Relaxed structures: amorphous Al58Y29Si13 oxide

A learned potential made each cell by melting and quenching, and DFT then relaxed it at 0 K.

A cell of the glass, with its volume free (Al23O61Si5Y11), relaxed in r2SCAN+rVV10:
100
Lattice="10.7424 0 0 0 10.7424 0 0 0 10.7424" pbc="T T T"
O 3.529 2.695 0.383
O 4.572 7.855 0.411
Y 7.243 6.059 0.866
Y 0.946 6.274 0.927
Al 5.435 2.364 1.186
Y 7.693 10.616 1.188
O 1.568 0.847 1.26
O 9.192 1.744 1.339
O 3.2 5.609 1.419
O 4.476 0.875 1.69
O 10.678 4.445 1.708
Al 2.928 1.774 1.845
O 9.218 6.622 1.95
O 5.248 3.921 2.07
Al 4.95 8.15 2.104
O 6.777 1.693 2.184
O 8.149 4.307 2.179
Si 3.839 4.562 2.47
O 5.878 6.712 2.52
O 9.18 9.921 2.471
Al 8.183 2.59 2.614
Si 9.527 5.14 2.631
O 6.1 9.413 2.591
O 1.129 7.59 2.678
O 2.833 3.305 2.846
Y 10.563 0.837 2.869
O 3.602 8.987 2.86
Al 4.419 10.626 3.159
Y 9.846 8.175 3.582
O 3.059 0.967 3.734
O 3.982 5.451 3.879
Al 2.131 8.516 3.874
O 9.198 2.384 3.991
O 0.793 9.844 4.007
O 9.814 5.407 4.171
Al 5.645 6.175 4.17
Al 6.385 9.268 4.439
O 5.527 0.112 4.531
O 0.986 1.778 4.646
Al 2.535 2.708 4.567
Al 1.848 0.197 4.987
O 5.537 7.757 5.015
O 7.993 9.101 4.992
O 1.771 4.214 5.107
Al 2.769 5.594 5.232
O 1.983 7.15 5.186
O 6.475 5.174 5.277
O 2.894 9.515 5.265
Y 10.331 3.672 5.524
O 3.982 2.661 5.706
Al 5.256 1.337 5.798
O 10.104 8.022 5.819
O 6.63 2.278 6.38
Al 7.099 3.983 6.418
Al 0.812 7.38 6.5
O 3.857 5.448 6.573
Al 8.675 8.768 6.6
O 1.99 0.649 6.767
O 8.681 4.489 6.919
O 5.033 0.144 7.077
Y 5.641 6.729 7.101
Al 4.126 3.781 7.233
O 0.566 5.87 7.34
O 0.331 2.768 7.377
Y 3.312 9.618 7.357
O 7.528 7.707 7.542
O 8.051 10.288 7.645
Si 0.964 1.4 7.775
O 5.957 4.465 7.789
O 1.397 8.411 7.845
O 10.567 0.267 8.046
O 9.623 8.504 8.301
O 4.536 2.43 8.407
O 2.69 3.962 8.385
O 4.595 8.107 8.382
Y 6.298 1.096 8.523
Y 9.208 6.03 8.539
Si 9.099 0.328 8.68
Al 1.479 5.197 8.705
O 8.553 1.812 8.958
Si 0.322 8.49 9.114
Al 7.836 8.832 9.135
O 1.76 1.48 9.267
Al 3.151 2.634 9.445
Al 6.291 4.108 9.516
O 0.139 4.603 9.675
O 2.443 6.232 9.788
O 6.342 9.841 9.845
O 3.486 10.235 9.787
O 7.959 4.654 9.909
O 0.001 7.142 9.931
Al 4.771 9.048 9.854
O 8.835 10.196 10.032
O 7.798 7.441 10.171
O 0.811 9.583 10.162
O 5.385 5.381 10.279
Al 1.953 0.065 10.449
O 6.264 2.548 10.365
Y 9.528 3.212 10.478
Al 3.929 6.224 10.64

A cell of the glass, with its volume free (Al22O61Si5Y12), relaxed in r2SCAN+rVV10:
100
Lattice="10.7183 0 0 0 10.7183 0 0 0 10.7183" pbc="T T T"
O 1.293 6.324 0.045
O 3.564 0.137 0.209
O 0.699 10.574 0.248
O 4.056 6.604 0.434
O 3.982 2.748 0.509
Al 10.033 2.335 0.588
O 9.186 3.899 0.57
O 6.387 7.836 0.79
O 8.986 0.826 0.914
Al 7.428 3.895 1.082
Si 5.438 6.582 1.248
Al 8.099 8.137 1.179
O 6.281 10.709 1.171
O 6.159 5.164 1.438
Y 2.116 1.59 1.514
O 8.947 6.624 1.497
O 2.528 8.934 1.636
O 2.666 4.531 1.677
Y 4.655 9.452 1.795
O 6.439 2.586 1.866
Al 7.77 0.233 2.013
Y 2.402 6.61 1.985
O 0.236 8.049 2.326
O 10.668 2.437 2.364
Y 4.42 3.638 2.532
O 8.117 9.251 2.554
O 4.845 7.107 2.74
Si 1.377 9.139 2.766
Al 9.95 6.776 2.949
O 8.237 4.004 2.955
O 1.004 10.658 3.126
O 3.389 1.903 3.239
Al 9.971 3.801 3.241
O 0.269 5.348 3.445
O 8.022 1.121 3.514
Al 7.202 2.652 3.469
O 4.775 9.934 3.899
O 3.143 5.555 4.022
O 2.035 8.292 3.985
Al 8.197 8.701 4.243
Y 10.117 0.935 4.273
O 9.003 7.144 4.315
Al 4.589 6.512 4.398
O 5.827 2.88 4.527
Al 1.591 5.459 4.788
O 6.682 8.101 4.835
O 9.868 3.094 4.869
Y 4.235 1.024 5.029
O 9.152 9.855 5.106
O 5.696 5.479 5.247
Al 5.328 9.046 5.353
O 4.067 7.739 5.629
Al 2.233 8.398 5.714
O 1.388 4.098 5.905
O 1.452 6.717 5.962
Al 5.669 3.722 6.124
Y 7.648 6.366 6.124
O 2.903 10.043 6.081
O 5.925 10.437 6.23
O 2.499 1.832 6.266
Al 10.344 3.907 6.335
O 10.699 0.599 6.515
O 3.924 4.143 6.482
O 9.77 5.52 6.51
O 0.713 8.83 6.695
Al 9.854 9.607 6.722
Si 2.567 3.353 6.816
Al 1.732 0.312 6.924
Al 10.632 7.074 6.911
O 7.956 1.427 6.959
O 5.406 2.075 6.987
O 8.999 8.002 7.04
O 6.857 4.478 7.223
Si 6.465 0.862 7.28
Y 4.525 6.212 7.497
O 6.214 7.527 7.503
O 10.421 2.887 7.722
Al 9.459 1.315 7.827
O 2.222 3.363 8.391
O 9.309 10.231 8.359
O 2.678 6.198 8.569
O 1.758 0.656 8.657
O 0.159 6.917 8.661
Y 7.552 8.666 8.693
O 6.421 0.171 8.764
Al 0.908 2.269 9.018
Al 6.751 4.665 9.001
O 5.034 4.972 9.158
O 7.866 6.029 9.361
Si 1.633 7.127 9.356
O 2.165 8.626 9.389
O 9.949 1.525 9.566
O 6.949 3.322 10.121
Al 2.151 10.213 10.05
Y 3.115 4.535 10.221
Y 9.742 5.781 10.304
Al 9.762 10.513 10.284
Y 5.594 1.519 10.513
O 8.817 8.966 10.554
O 1.012 2.835 10.683

A cell of the glass, with its volume free (Al23O61Si5Y11), relaxed in r2SCAN+rVV10:
100
Lattice="10.8123 0 0 0 10.8123 0 0 0 10.8123" pbc="T T T"
O 6.293 0.355 0.005
Al 1.448 8.391 0.25
Y 4.121 0.222 0.448
O 5.609 3.236 0.386
Y 9.146 6.305 0.56
Al 0.572 0.614 0.738
O 8.314 2.539 0.695
Al 9.988 3.14 0.716
O 0.38 7.032 0.724
O 8.454 9.202 1.039
O 3.35 4.228 1.232
O 4.609 8.735 1.285
O 2.128 0.73 1.518
Y 7.945 0.439 1.627
O 10.191 0.593 2.021
O 2.073 8.346 1.997
Y 6.798 8.053 2.058
Al 5.721 2.838 2.173
O 10.529 3.836 2.18
O 7.646 6 2.262
O 4.413 1.613 2.432
Al 0.895 7.041 2.41
O 6.81 1.75 2.947
O 10.134 7.544 2.948
Al 3.604 8.555 2.901
Al 2.722 1.11 3.123
O 5.635 4.264 3.131
O 6.609 10.032 3.092
Y 3.29 4.418 3.367
O 1.693 5.886 3.428
O 4.978 7.463 3.446
Al 5.541 0.54 3.544
Al 7.173 5.061 3.64
O 3.774 10.355 3.55
Al 10.528 0.341 3.72
Al 10.163 3.605 3.806
O 2.482 2.535 4.156
O 1.424 0.184 4.301
Si 9.588 8.178 4.323
O 9.595 9.849 4.344
O 10.197 1.922 4.384
O 8.621 4.306 4.353
O 7.984 7.947 4.416
O 2.703 8.29 4.61
Si 5.066 6.809 4.931
Al 2.71 9.955 5.017
O 3.862 5.741 5.091
O 6.423 5.859 5.128
O 5.601 0.5 5.267
O 0.168 4.247 5.325
O 10.637 7.59 5.452
Y 1.756 6.467 5.582
Y 7.272 9.752 5.557
Y 0.999 2.073 5.875
O 5.365 7.998 6.045
Al 9.282 4.356 6.07
O 8.26 0.841 6.634
O 7.321 3.744 6.578
O 3.18 10.638 6.574
Al 4.844 0.598 6.813
Al 7.024 5.427 6.773
O 8.725 5.826 6.853
O 8.802 9.112 6.993
O 0.209 0.379 7.346
O 4.546 2.234 7.344
Al 8.019 2.39 7.347
O 9.703 3.114 7.35
O 3.274 6.874 7.414
Al 9.371 10.657 7.544
Y 9.957 7.429 7.627
Al 4.848 7.553 7.68
O 1.972 2.674 7.789
O 5.985 10.56 7.82
O 0.866 5.735 7.947
O 6.124 6.263 8.084
O 1.141 8.393 8.23
Si 3.439 2.467 8.466
Y 1.879 10.38 8.47
Al 2.019 6.906 8.603
O 7.275 2.074 8.92
Y 0.344 3.789 8.86
Al 6.935 0.293 9.176
O 4.968 8.352 9.17
O 8.68 10.548 9.269
O 3.345 1.135 9.41
O 3.672 3.778 9.406
O 9.437 7.716 9.665
O 7.334 4.793 9.786
Si 6.391 6.107 9.767
Al 7.216 3.143 10.305
O 2.573 7.075 10.253
O 9.944 4.506 10.422
Al 9.352 9.281 10.366
O 2.788 9.51 10.395
O 4.938 5.753 10.469
Al 3.992 8.108 10.537
O 0.229 2.046 10.577
O 7.031 7.218 10.693
O 0.275 9.852 10.673
Si 4.311 4.285 10.805

A cell of the glass, with its volume free (Al23O61Si5Y11), relaxed in r2SCAN+rVV10:
100
Lattice="10.7684 0 0 0 10.7684 0 0 0 10.7684" pbc="T T T"
O 0.733 4.397 0.012
O 3.479 5.18 0.102
O 9.171 2.962 0.212
O 1.709 1.444 0.42
O 4.325 1.809 0.698
Al 5.945 0.774 0.924
Al 0.723 0.036 0.969
O 6.776 2.363 1.007
Y 9.891 5.248 1.058
Si 3.727 6.488 1.066
Al 6.186 3.965 1.468
O 2.178 9.908 1.53
O 2.387 7.142 1.649
O 9.097 8.737 1.608
O 7.51 0.156 1.724
O 7.756 4.703 1.927
O 4.851 10.401 1.882
O 4.876 6.196 2.133
Y 8.776 2.153 2.156
O 10.502 0.606 2.299
Y 3.127 1.157 2.292
O 10.689 3.488 2.427
Si 8.036 9.577 2.451
Al 2.309 8.562 2.69
O 6.76 8.614 2.928
O 5.385 3.879 3.126
O 2.665 3.206 3.224
Al 5.192 9.388 3.264
O 9.635 5.91 3.377
Si 1.051 3.383 3.553
Al 8.138 5.05 3.603
O 3.799 8.437 3.565
Al 5.252 5.592 3.66
O 1.226 9.165 3.92
O 8.591 10.002 3.936
O 4.372 1.434 4.08
O 8.264 3.39 4.17
Al 4.169 3.198 4.331
O 1.112 4.8 4.38
Y 10.517 0.059 4.479
O 6.809 5.955 4.463
O 0.752 2.108 4.556
O 4.067 5.234 4.929
Al 10.552 6.139 4.907
O 5.522 10.034 4.873
Y 7.523 8.307 5.102
O 9.642 7.626 5.362
Al 2.377 5.342 5.533
Al 1.642 8.609 5.54
Al 5.27 1.039 5.577
O 1.477 6.862 5.557
O 6.957 1.42 5.771
Al 7.997 2.844 5.779
O 4.62 2.816 6.091
O 9.322 1.631 6.172
O 10.081 4.995 6.197
O 5.654 7.811 6.286
Al 4.687 9.257 6.282
O 0.348 9.601 6.31
O 2.964 9.183 6.518
Y 0.38 2.949 6.658
O 2.368 4.017 6.662
Y 5.896 5.719 6.731
O 8.405 9.633 6.796
Al 8.081 0.573 6.941
Al 9.759 8.449 6.922
O 7.552 4.136 6.998
O 5.119 0.009 7.14
O 8.42 6.873 7.435
Al 9.078 5.038 7.63
Al 3.784 3.394 7.674
O 0.769 1.367 8.047
O 4.444 4.99 8.189
O 9.752 3.531 8.336
O -0.001 8.144 8.321
Y 1.447 10.143 8.264
O 7.393 1.246 8.427
Al 5.661 0.752 8.639
O 4.767 2.27 8.781
O 1.582 6.053 8.83
O 6.274 6.62 8.796
Si 7.846 6.925 9.003
O 2.513 3.202 9.153
O 3.195 0.193 9.3
Si 0.96 7.4 9.425
Y 7.578 3.245 9.549
O 8.569 5.501 9.463
Al 5.028 5.727 9.736
O 2.13 8.489 9.675
O 8.232 8.244 9.785
Y 0.198 2.473 9.886
Al 2.113 4.771 9.855
Al 3.339 1.82 9.992
O 5.752 10.652 10.155
O 10.6 10.164 10.376
O 6.028 4.568 10.591
O 4.543 7.309 10.649
O 10.704 7.246 10.719
Al 9.624 8.71 10.727
Y 3.895 9.44 10.652

A cell of the glass, with its volume free (Al22O61Si5Y12), relaxed in r2SCAN+rVV10:
100
Lattice="10.6126 0 0 0 10.6126 0 0 0 10.6126" pbc="T T T"
O 5.846 6.617 0.105
Al 10.094 0.152 0.166
Al 9.838 7.867 0.234
O 8.303 10.399 0.243
Al 2.314 0.915 0.412
Al 2.232 7.609 0.541
O 0.118 9.273 0.847
O 0.614 1.321 0.874
O 4.074 4.753 1.032
Al 0.003 3.002 1.136
O 0.995 4.518 1.056
O 3.402 8.881 1.058
O 8.823 2.771 1.235
O 6.434 8.993 1.44
Y 4.716 2.542 1.461
O 9.207 7.274 1.692
Si 7.44 10.222 1.685
Al 5.917 7.373 1.803
O 2.187 6.599 1.937
O 3.029 0.712 2.049
O 6.67 1.023 1.987
Al 2.554 4.834 1.989
O 2.82 3.14 2.356
Al 7.648 2.404 2.503
Al 3.365 9.687 2.743
O 8.592 10.079 2.797
O 6.196 3.342 3.043
O 9.136 4.917 2.988
Si 8.666 6.463 2.975
O 7.048 6.576 2.967
O 4.657 7.42 3.025
O 0.327 3.046 3.095
Y 10.484 9.042 3.083
Al 1.941 1.961 3.227
O 2.042 8.653 3.397
Al 2.962 7.104 3.541
O 0.95 0.57 3.68
O 3.047 5.3 3.761
Si 9.731 3.739 3.953
O 8.534 2.583 4.084
O 9.423 7.277 4.161
O 4.09 10.121 4.315
O 2.688 2.442 4.793
Al 6.358 3.433 4.784
Al 3.084 4.148 5.045
Y 5.633 6.62 4.97
Si 0.806 0.332 5.255
O 10.404 9.683 5.296
O 9.972 4.329 5.439
O 7.191 4.86 5.393
O 3.459 7.474 5.351
O 6.413 1.9 5.62
O 4.791 3.996 5.74
Al 3.558 9.215 5.839
O 6.913 8.033 5.888
Y 4.22 1.411 6.047
O 2.187 10.488 6.017
Y 9.164 8.14 6.094
O 0.084 1.45 6.174
O 2.196 4.8 6.347
Y 8.409 1.429 6.366
Al 8.448 4.714 6.618
O 4.967 10.077 6.734
Al 6.469 9.299 6.988
O 8.142 9.969 7.089
Y 0.709 3.434 7.231
O 8.907 6.288 7.287
O 5.145 6.353 7.298
O 8.99 3.236 7.462
Al 5.322 4.596 7.471
Y 2.684 6.594 7.51
O 0.426 7.922 7.486
O 2.471 2.194 7.645
O 3.096 8.748 7.664
Y 1.216 9.958 7.997
O 5.069 2.307 8.106
O 6.97 4.622 8.121
O 0.821 5.384 8.455
Al 10.201 6.739 8.498
O 7.432 1.193 8.702
O 6.539 8.93 8.736
O 4.06 4.567 8.815
Al 3.501 2.844 8.851
Y 7.178 6.744 8.906
O 9.96 0.089 9.026
Al 8.211 10.014 8.997
Si 5.988 1.641 9.33
O 8.974 8.171 9.318
Y 8.323 3.44 9.62
Y 4.298 9.209 9.575
O 9.181 5.654 9.829
O 3.275 6.987 9.809
O 2.307 10.332 9.769
O 10.493 3.305 9.863
O 5.179 0.502 10.092
Al 0.312 5.059 10.148
Al 4.374 5.671 10.256
O 0.673 7.022 10.307
O 3.143 2.325 10.428
O 6.24 2.883 10.367

A cell of the glass, with its volume free (Al23O61Si5Y11), relaxed in r2SCAN+rVV10:
100
Lattice="10.7585 0 0 0 10.7585 0 0 0 10.7585" pbc="T T T"
Al 10.692 1.837 0.026
Y 5.39 9.71 0.043
Y 7.782 1.367 0.124
O 1.447 10.199 0.248
O 4.674 3.051 0.443
O 7.22 3.524 0.479
O 9.731 9.375 0.502
O 3.703 0.401 0.558
O 2.941 6.037 0.585
Al 4.519 6.763 0.733
O 1.316 2.038 1.083
O 6.176 0.66 1.349
Y 2.675 3.883 1.283
O 9.585 1.215 1.419
O 5.673 5.688 1.409
Al 0.097 5.997 1.453
O 9.119 6.094 1.475
Al 4.748 1.64 1.647
Al 2.227 0.149 1.719
O 5.143 8.199 1.651
Al 6.335 4.14 1.86
O 0.645 4.455 2.112
Al 9.781 10.233 2.051
Y 7.339 7.11 2.23
O 0.881 7.335 2.24
O 2.849 9.274 2.483
O 3.237 1.424 2.748
O 5.574 2.894 2.861
O 0.628 10.626 2.872
Y 0.044 2.555 3.005
O 8.462 9.553 2.975
O 7.315 4.952 3.129
Si 1.907 8.114 3.132
O 3.505 4.493 3.299
Al 4.581 8.547 3.271
O 3.309 7.199 3.602
O 6.136 7.857 4.022
O 4.723 9.973 4.245
O 9.07 3.002 4.437
Al 5.115 3.72 4.393
Si 3.449 5.718 4.356
Al 2.946 1.749 4.468
O 1.593 2.865 4.52
O 1.273 8.572 4.541
Al 7.894 4.269 4.582
Y 7.027 9.95 4.652
Al 0.683 10.273 4.732
O 10.392 0.999 4.859
O 4.912 5.491 4.999
O 4.244 2.499 5.315
O 2.359 0.298 5.378
Si 9.135 1.755 5.525
O 6.569 3.61 5.47
O 2.289 5.629 5.461
O 7.71 1.052 5.615
O 8.411 5.596 5.611
Al 1.571 4.059 5.82
Al 3.935 10.107 5.826
Y 6.52 6.821 5.974
O 10.712 4.503 6.051
O 7.901 8.637 6.076
O 0.06 9.811 6.364
O 5.281 0.056 6.621
O 3.387 8.678 6.644
Si 9.615 5.42 6.71
Y 5.895 2 6.867
Y 1.334 8.082 6.873
O 10.179 6.919 6.99
O 9.587 2.09 7.076
O 2.105 3.122 7.205
Y 0.793 0.844 7.441
Al 8.936 8.171 7.389
O 5.303 7.194 7.627
O 9.067 4.635 8.035
O 7.827 7.034 8.163
Al 3.934 8.066 8.329
Al 8.897 2.936 8.459
O 4.57 3.08 8.497
Si 2.932 3.011 8.613
O 2.436 7.045 8.595
O 1.446 9.81 8.579
O 7.192 2.455 8.823
O 9.632 8.876 8.848
O 2.44 1.498 9.023
Al 6.313 6.838 9.079
O 4.017 9.684 9.124
O 6.423 5.135 9.413
O 10.375 0.738 9.455
O 2.359 4.153 9.635
Al 5.85 3.543 9.817
Al 1.953 5.923 9.839
Al 0.127 9.796 9.848
Al 2.705 10.639 9.764
O 7.324 10.191 9.932
O 4.873 7.498 9.957
O 9.633 3.083 10.074
Y 8.657 5.376 10.212
Al 8.427 8.871 10.158
O 0.291 5.971 10.421
O 7.449 7.493 10.645
